Relaxed point defects in ZrSO (P213)

Each is one defect in a periodic cell, named by the atoms that it adds and removes. Nearby atoms may have rearranged, and its site needn't be the most stable one. Unless it was free, the lattice is the bulk crystal's, which may come from another functional.

N in place of one O atom (NO15S16Zr16, charge +3), loosely relaxed in r2SCAN:
48
Lattice="5.7228 -5.7228 -5.7228 5.7228 5.7228 -5.7228 5.7228 -5.7228 5.7228" pbc="T T T"
Zr 11.091 -2.363 -8.947
Zr 8.163 -0.425 -8.143
O 9.503 -1.957 -7.67
S 10.501 0.933 -7.581
S 12.426 -1.864 -6.673
O 7.737 0.842 -6.551
O 7.673 -4.888 -6.527
O 13.385 -4.738 -6.548
Zr 9.001 -3.336 -6.215
Zr 6.022 -5.423 -5.439
Zr 11.842 -5.352 -5.295
Zr 6.108 0.428 -5.328
O 10.584 -3.755 -4.883
O 4.962 -3.783 -4.805
S 9.549 -6.699 -4.739
O 4.845 1.988 -4.725
S 9.359 -1.126 -4.607
S 13.413 -3.853 -3.788
O 6.545 -0.835 -3.761
S 7.612 1.989 -3.823
O 12.325 -6.617 -3.722
O 6.643 -6.406 -3.749
S 7.905 -3.468 -3.639
Zr 11.24 -2.534 -3.36
Zr 11.037 -8.183 -3.257
Zr 5.314 -2.435 -3.229
N 9.01 -2.156 -3.177
Zr 7.996 -0.191 -2.459
Zr 8.255 -6.122 -2.419
Zr 2.482 -0.442 -2.426
O 9.495 -7.705 -1.942
O 3.759 -1.989 -1.931
S 4.778 0.935 -1.914
S 10.404 0.858 -1.929
S 10.456 -4.648 -1.845
S 12.405 -7.655 -0.962
S 12.333 -1.957 -0.997
S 6.784 -1.892 -0.963
O 7.703 -4.824 -0.853
Zr 9.031 -8.971 -0.352
Zr 3.301 -3.291 -0.375
Zr 8.959 -3.345 -0.168
Zr 6.189 -5.313 0.398
O 4.846 -3.811 0.92
S 9.517 -0.998 0.92
S 9.534 -6.703 0.98
O 6.645 -6.595 1.965
S 7.644 -3.835 1.977
